Relaxed structures from a DFT study of SiO adsorbed on Rh(111)

They can include metastable forms and reference structures, such as a clean host or a free molecule. Learned potentials proposed many of the starting structures, and made any amorphous part.

A slab (ORh64Si), relaxed in rev-vdW-DF2 with the first 32 atoms held:
66
Lattice="10.7803 0 0 -5.3901 9.336 0 0 0 22.5" pbc="T T F"
Rh 0 1.556 6
Rh 2.695 1.556 6
Rh 5.39 1.556 6
Rh 8.085 1.556 6
Rh -1.347 3.89 6
Rh 1.347 3.89 6
Rh 4.043 3.89 6
Rh 6.738 3.89 6
Rh -2.695 6.224 6
Rh 0 6.224 6
Rh 2.695 6.224 6
Rh 5.39 6.224 6
Rh -4.043 8.558 6
Rh -1.348 8.558 6
Rh 1.348 8.558 6
Rh 4.043 8.558 6
Rh 1.347 0.778 8.2
Rh 4.043 0.778 8.2
Rh 6.738 0.778 8.2
Rh 9.433 0.778 8.2
Rh 0 3.112 8.2
Rh 2.695 3.112 8.2
Rh 5.39 3.112 8.2
Rh 8.085 3.112 8.2
Rh -1.347 5.446 8.2
Rh 1.347 5.446 8.2
Rh 4.043 5.446 8.2
Rh 6.738 5.446 8.2
Rh -2.695 7.78 8.2
Rh 0 7.78 8.2
Rh 2.695 7.78 8.2
Rh 5.39 7.78 8.2
Rh 0.002 0.005 10.365
Rh 2.684 0.005 10.361
Rh 5.383 0.004 10.365
Rh 8.082 0.004 10.365
Rh -1.348 2.341 10.362
Rh 1.341 2.338 10.389
Rh 4.033 2.341 10.361
Rh 6.732 2.338 10.369
Rh -2.696 4.669 10.37
Rh -0.006 4.665 10.362
Rh 2.692 4.664 10.365
Rh 5.381 4.668 10.37
Rh -4.048 7.01 10.37
Rh -1.353 7.005 10.369
Rh 1.342 7.003 10.365
Rh 4.037 7.005 10.368
Rh 5.387 1.562 12.534
Rh 8.073 1.558 12.533
Rh -1.375 3.906 12.534
Rh 4.049 3.903 12.535
Rh 6.726 3.893 12.533
Rh -2.704 6.232 12.533
Rh -0.008 6.233 12.533
Rh 2.687 6.234 12.534
Rh 5.383 6.228 12.531
Rh -4.051 8.545 12.535
Rh -1.355 8.558 12.534
Rh 1.339 8.563 12.527
Rh 4.03 8.56 12.534
Rh -0.06 1.535 12.584
Rh 2.741 1.529 12.584
Rh 1.336 3.953 12.583
Si 1.347 2.336 14.315
O 1.34 2.34 15.853

A slab (ORh64Si), relaxed in rev-vdW-DF2 with the first 32 atoms held:
66
Lattice="10.7803 0 0 -5.3901 9.336 0 0 0 22.5" pbc="T T F"
Rh 0 1.556 6
Rh 2.695 1.556 6
Rh 5.39 1.556 6
Rh 8.085 1.556 6
Rh -1.347 3.89 6
Rh 1.347 3.89 6
Rh 4.043 3.89 6
Rh 6.738 3.89 6
Rh -2.695 6.224 6
Rh 0 6.224 6
Rh 2.695 6.224 6
Rh 5.39 6.224 6
Rh -4.043 8.558 6
Rh -1.348 8.558 6
Rh 1.348 8.558 6
Rh 4.043 8.558 6
Rh 1.347 0.778 8.2
Rh 4.043 0.778 8.2
Rh 6.738 0.778 8.2
Rh 9.433 0.778 8.2
Rh 0 3.112 8.2
Rh 2.695 3.112 8.2
Rh 5.39 3.112 8.2
Rh 8.085 3.112 8.2
Rh -1.347 5.446 8.2
Rh 1.347 5.446 8.2
Rh 4.043 5.446 8.2
Rh 6.738 5.446 8.2
Rh -2.695 7.78 8.2
Rh 0 7.78 8.2
Rh 2.695 7.78 8.2
Rh 5.39 7.78 8.2
Rh 2.691 0.002 10.369
Rh 5.386 0.003 10.369
Rh 1.346 2.341 10.37
Rh 4.038 2.332 10.352
Rh 6.729 2.341 10.369
Rh 9.427 2.337 10.362
Rh 0.001 4.67 10.368
Rh 2.697 4.674 10.38
Rh 5.38 4.674 10.376
Rh 8.075 4.672 10.369
Rh -4.044 7.007 10.352
Rh -1.352 7.005 10.369
Rh 1.338 7.007 10.351
Rh 4.038 6.997 10.38
Rh 2.693 9.334 10.368
Rh 5.383 9.334 10.37
Rh -0.009 1.561 12.53
Rh 2.688 1.558 12.53
Rh 5.382 1.56 12.53
Rh 8.079 1.56 12.529
Rh -1.354 3.893 12.529
Rh 1.324 3.887 12.546
Rh 6.744 3.886 12.545
Rh -2.702 6.229 12.53
Rh -0.01 6.228 12.53
Rh -4.048 8.563 12.53
Rh -1.355 8.563 12.533
Rh 1.339 8.565 12.53
Rh 4.033 8.581 12.546
Rh 4.038 3.854 12.59
Rh 5.419 6.246 12.589
Rh 2.646 6.252 12.595
Si 4.033 5.452 14.349
O 4.032 5.463 15.886

A slab (ORh64Si), relaxed in rev-vdW-DF2 with the first 32 atoms held:
66
Lattice="10.7803 0 0 -5.3901 9.336 0 0 0 22.5" pbc="T T F"
Rh 0 1.556 6
Rh 2.695 1.556 6
Rh 5.39 1.556 6
Rh 8.085 1.556 6
Rh -1.347 3.89 6
Rh 1.347 3.89 6
Rh 4.043 3.89 6
Rh 6.738 3.89 6
Rh -2.695 6.224 6
Rh 0 6.224 6
Rh 2.695 6.224 6
Rh 5.39 6.224 6
Rh -4.043 8.558 6
Rh -1.348 8.558 6
Rh 1.348 8.558 6
Rh 4.043 8.558 6
Rh 1.347 0.778 8.2
Rh 4.043 0.778 8.2
Rh 6.738 0.778 8.2
Rh 9.433 0.778 8.2
Rh 0 3.112 8.2
Rh 2.695 3.112 8.2
Rh 5.39 3.112 8.2
Rh 8.085 3.112 8.2
Rh -1.347 5.446 8.2
Rh 1.347 5.446 8.2
Rh 4.043 5.446 8.2
Rh 6.738 5.446 8.2
Rh -2.695 7.78 8.2
Rh 0 7.78 8.2
Rh 2.695 7.78 8.2
Rh 5.39 7.78 8.2
Rh 2.689 0.004 10.361
Rh 5.388 0.007 10.37
Rh 10.771 0.007 10.368
Rh 1.337 2.338 10.368
Rh 4.043 2.337 10.368
Rh 6.739 2.341 10.38
Rh 9.422 2.34 10.377
Rh -0.001 4.674 10.351
Rh 2.69 4.671 10.369
Rh 5.38 4.674 10.35
Rh 8.08 4.664 10.38
Rh -1.355 7 10.37
Rh 1.343 7.005 10.369
Rh 4.038 7.005 10.369
Rh 6.735 7 10.368
Rh 2.69 9.334 10.351
Rh 0.005 1.553 12.546
Rh 2.688 1.56 12.528
Rh 5.366 1.554 12.545
Rh 1.339 3.895 12.53
Rh 4.031 3.894 12.529
Rh -2.705 6.246 12.545
Rh -0.006 6.229 12.529
Rh 2.687 6.229 12.533
Rh 5.381 6.232 12.529
Rh -4.05 8.562 12.528
Rh -1.357 8.563 12.528
Rh 1.34 8.561 12.53
Rh 4.034 8.562 12.53
Rh 8.08 1.522 12.587
Rh -1.321 3.912 12.587
Rh 6.688 3.918 12.593
Si 8.071 3.12 14.348
O 8.069 3.119 15.886

A slab (ORh64Si), relaxed in rev-vdW-DF2 with the first 32 atoms held:
66
Lattice="10.7803 0 0 -5.3901 9.336 0 0 0 22.5" pbc="T T F"
Rh 0 1.556 6
Rh 2.695 1.556 6
Rh 5.39 1.556 6
Rh 8.085 1.556 6
Rh -1.347 3.89 6
Rh 1.347 3.89 6
Rh 4.043 3.89 6
Rh 6.738 3.89 6
Rh -2.695 6.224 6
Rh 0 6.224 6
Rh 2.695 6.224 6
Rh 5.39 6.224 6
Rh -4.043 8.558 6
Rh -1.348 8.558 6
Rh 1.348 8.558 6
Rh 4.043 8.558 6
Rh 1.347 0.778 8.2
Rh 4.043 0.778 8.2
Rh 6.738 0.778 8.2
Rh 9.433 0.778 8.2
Rh 0 3.112 8.2
Rh 2.695 3.112 8.2
Rh 5.39 3.112 8.2
Rh 8.085 3.112 8.2
Rh -1.347 5.446 8.2
Rh 1.347 5.446 8.2
Rh 4.043 5.446 8.2
Rh 6.738 5.446 8.2
Rh -2.695 7.78 8.2
Rh 0 7.78 8.2
Rh 2.695 7.78 8.2
Rh 5.39 7.78 8.2
Rh 0.003 0.003 10.361
Rh 2.684 0.003 10.359
Rh 5.383 0.005 10.362
Rh 8.082 0.005 10.363
Rh -1.341 2.337 10.368
Rh 1.341 2.33 10.382
Rh 4.025 2.335 10.37
Rh 6.731 2.339 10.368
Rh -2.693 4.668 10.364
Rh 0.006 4.662 10.384
Rh 2.678 4.662 10.386
Rh 5.377 4.669 10.364
Rh -4.049 7.017 10.367
Rh -1.352 7.006 10.364
Rh 1.343 7.006 10.362
Rh 4.035 7.007 10.364
Rh 5.399 1.566 12.533
Rh 8.061 1.562 12.532
Rh -1.384 3.91 12.53
Rh 4.056 3.907 12.529
Rh 6.726 3.899 12.529
Rh -2.709 6.234 12.527
Rh 5.386 6.229 12.526
Rh -0.024 6.26 12.529
Rh 2.702 6.256 12.528
Rh -4.052 8.547 12.535
Rh -1.354 8.558 12.531
Rh 1.341 8.567 12.525
Rh 4.03 8.562 12.533
Rh -0.083 1.526 12.589
Rh 2.764 1.522 12.596
Rh 1.335 3.992 12.592
Si 1.338 2.201 14.283
O 1.324 3.738 14.751
